Relaxed structures from a DFT study of NH2NH adsorbed on Mo(110) precovered with 6.2 Br per nm²

They can include metastable forms and reference structures, such as a clean host or a free molecule. Learned potentials proposed many of the starting structures, and made any amorphous part.

A slab (Br7H3Mo64N2), relaxed in rev-vdW-DF2 with the first 32 atoms held:
76
Lattice="10.9074 0 0 -3.6358 10.2836 0 0 0 22.5" pbc="T T F"
Mo 0 0 6
Mo 2.727 0 6
Mo 5.454 0 6
Mo 8.181 0 6
Mo -0.909 2.571 6
Mo 1.818 2.571 6
Mo 4.545 2.571 6
Mo 7.272 2.571 6
Mo -1.818 5.142 6
Mo 0.909 5.142 6
Mo 3.636 5.142 6
Mo 6.363 5.142 6
Mo -2.727 7.713 6
Mo 0 7.713 6
Mo 2.727 7.713 6
Mo 5.454 7.713 6
Mo 0.909 1.285 8.226
Mo 3.636 1.285 8.226
Mo 6.363 1.285 8.226
Mo 9.089 1.285 8.226
Mo 0 3.856 8.226
Mo 2.727 3.856 8.226
Mo 5.454 3.856 8.226
Mo 8.181 3.856 8.226
Mo -0.909 6.427 8.226
Mo 1.818 6.427 8.226
Mo 4.545 6.427 8.226
Mo 7.272 6.427 8.226
Mo -1.818 8.998 8.226
Mo 0.909 8.998 8.226
Mo 3.636 8.998 8.226
Mo 6.363 8.998 8.226
Mo 6.379 5.13 10.446
Mo 0.893 5.15 10.446
Mo -0.897 10.262 10.431
Mo 5.463 0.003 10.458
Mo 8.17 0.011 10.453
Mo -0.895 2.562 10.454
Mo 1.809 2.563 10.468
Mo 4.523 2.572 10.464
Mo 7.271 2.577 10.472
Mo -1.815 5.141 10.475
Mo 3.641 5.138 10.474
Mo -0.002 7.717 10.476
Mo 2.734 7.711 10.457
Mo 5.452 7.715 10.468
Mo 8.167 7.721 10.461
Mo -3.63 10.278 10.477
Mo 8.22 3.826 12.546
Mo 4.594 6.414 12.544
Mo -0.953 6.454 12.544
Mo 6.308 9.03 12.543
Mo 0.988 1.231 12.553
Mo 6.319 1.334 12.558
Mo 2.708 3.923 12.575
Mo 0.929 9 12.564
Mo 3.661 1.291 12.688
Mo 9.091 1.29 12.728
Mo 0.041 3.855 12.739
Mo 1.819 6.433 12.733
Mo 7.254 6.412 12.738
Mo 3.628 9.009 12.721
Mo 5.426 3.837 12.782
Mo -1.814 8.998 12.784
N 3.875 3.622 14.333
Br 7.398 0.565 14.803
Br -0.092 2.005 14.8
N 3.722 2.247 14.765
Br 7.113 4.547 14.808
Br 0.114 5.652 14.785
Br 3.502 7.154 14.804
Br 7.353 8.244 14.789
Br -0.147 9.314 14.93
H 3.842 4.269 15.133
H 4.528 1.928 15.323
H 2.856 2.125 15.311

A slab (Br7H3Mo64N2), relaxed in rev-vdW-DF2 with the first 32 atoms held:
76
Lattice="10.9074 0 0 -3.6358 10.2836 0 0 0 22.5" pbc="T T F"
Mo 0 0 6
Mo 2.727 0 6
Mo 5.454 0 6
Mo 8.181 0 6
Mo -0.909 2.571 6
Mo 1.818 2.571 6
Mo 4.545 2.571 6
Mo 7.272 2.571 6
Mo -1.818 5.142 6
Mo 0.909 5.142 6
Mo 3.636 5.142 6
Mo 6.363 5.142 6
Mo -2.727 7.713 6
Mo 0 7.713 6
Mo 2.727 7.713 6
Mo 5.454 7.713 6
Mo 0.909 1.285 8.226
Mo 3.636 1.285 8.226
Mo 6.363 1.285 8.226
Mo 9.089 1.285 8.226
Mo 0 3.856 8.226
Mo 2.727 3.856 8.226
Mo 5.454 3.856 8.226
Mo 8.181 3.856 8.226
Mo -0.909 6.427 8.226
Mo 1.818 6.427 8.226
Mo 4.545 6.427 8.226
Mo 7.272 6.427 8.226
Mo -1.818 8.998 8.226
Mo 0.909 8.998 8.226
Mo 3.636 8.998 8.226
Mo 6.363 8.998 8.226
Mo 5.44 0.01 10.441
Mo 3.662 5.147 10.419
Mo 7.276 10.257 10.419
Mo 2.718 0 10.465
Mo 8.183 0 10.482
Mo -0.904 2.562 10.481
Mo 1.803 2.582 10.469
Mo 4.542 2.579 10.465
Mo 7.28 2.563 10.461
Mo 0.919 5.14 10.481
Mo 6.363 5.144 10.468
Mo 9.076 5.151 10.456
Mo 0.01 7.708 10.461
Mo 2.727 7.71 10.482
Mo 5.442 7.721 10.461
Mo 8.179 7.712 10.468
Mo 3.664 1.265 12.527
Mo 7.236 6.453 12.544
Mo 3.572 9.042 12.549
Mo 9.188 1.254 12.569
Mo 5.465 3.83 12.55
Mo -0.108 3.933 12.581
Mo 1.88 6.344 12.569
Mo -1.789 8.996 12.551
Mo 6.369 1.286 12.725
Mo 8.157 3.857 12.73
Mo -0.918 6.45 12.73
Mo 4.53 6.399 12.728
Mo 0.911 8.992 12.726
Mo 6.386 9.022 12.728
Mo 0.929 1.313 12.778
Mo 2.707 3.83 12.778
N 1.556 2.758 14.306
N 0.416 3.561 14.732
Br 4.67 0.554 14.833
Br 8.073 2.01 14.812
Br 4.382 4.569 14.826
Br 8.294 5.705 14.81
Br 0.796 7.143 14.813
Br 4.683 8.258 14.766
Br -2.847 9.773 14.827
H 2.075 2.392 15.12
H -0.258 3.002 15.275
H 0.716 4.384 15.275

A slab (Br7Mo64), relaxed in rev-vdW-DF2 with the first 32 atoms held:
71
Lattice="10.9074 0 0 -3.6358 10.2836 0 0 0 22.5" pbc="T T F"
Mo 0 0 6
Mo 2.727 0 6
Mo 5.454 0 6
Mo 8.181 0 6
Mo -0.909 2.571 6
Mo 1.818 2.571 6
Mo 4.545 2.571 6
Mo 7.272 2.571 6
Mo -1.818 5.142 6
Mo 0.909 5.142 6
Mo 3.636 5.142 6
Mo 6.363 5.142 6
Mo -2.727 7.713 6
Mo 0 7.713 6
Mo 2.727 7.713 6
Mo 5.454 7.713 6
Mo 0.909 1.285 8.226
Mo 3.636 1.285 8.226
Mo 6.363 1.285 8.226
Mo 9.089 1.285 8.226
Mo 0 3.856 8.226
Mo 2.727 3.856 8.226
Mo 5.454 3.856 8.226
Mo 8.181 3.856 8.226
Mo -0.909 6.427 8.226
Mo 1.818 6.427 8.226
Mo 4.545 6.427 8.226
Mo 7.272 6.427 8.226
Mo -1.818 8.998 8.226
Mo 0.909 8.998 8.226
Mo 3.636 8.998 8.226
Mo 6.363 8.998 8.226
Mo 4.531 2.58 10.409
Mo 0.001 0.002 10.475
Mo 2.738 0 10.45
Mo 8.168 0.009 10.453
Mo -0.894 2.56 10.453
Mo 1.814 2.586 10.471
Mo 7.281 2.564 10.48
Mo -1.815 5.141 10.481
Mo 3.621 5.14 10.471
Mo 6.367 5.131 10.45
Mo 0.895 5.151 10.471
Mo 0.002 7.71 10.482
Mo 2.743 7.703 10.452
Mo 5.452 7.71 10.475
Mo 8.165 7.723 10.451
Mo 1.827 10.277 10.479
Mo 6.274 1.348 12.54
Mo 6.318 9.029 12.547
Mo 0.951 1.274 12.562
Mo 2.799 3.805 12.562
Mo 8.245 3.83 12.57
Mo 4.569 6.39 12.562
Mo -0.966 6.468 12.571
Mo 0.955 8.947 12.57
Mo 3.597 1.28 12.659
Mo 9.095 1.291 12.738
Mo -0.007 3.861 12.742
Mo 5.444 3.894 12.66
Mo 1.813 6.43 12.742
Mo 7.269 6.416 12.738
Mo -1.811 9.007 12.738
Mo 3.631 8.994 12.738
Br 7.396 0.557 14.754
Br -0.134 2.016 14.801
Br 6.971 4.529 14.774
Br 0.146 5.683 14.785
Br 3.51 7.171 14.801
Br 7.44 8.234 14.767
Br -0.131 9.915 14.774
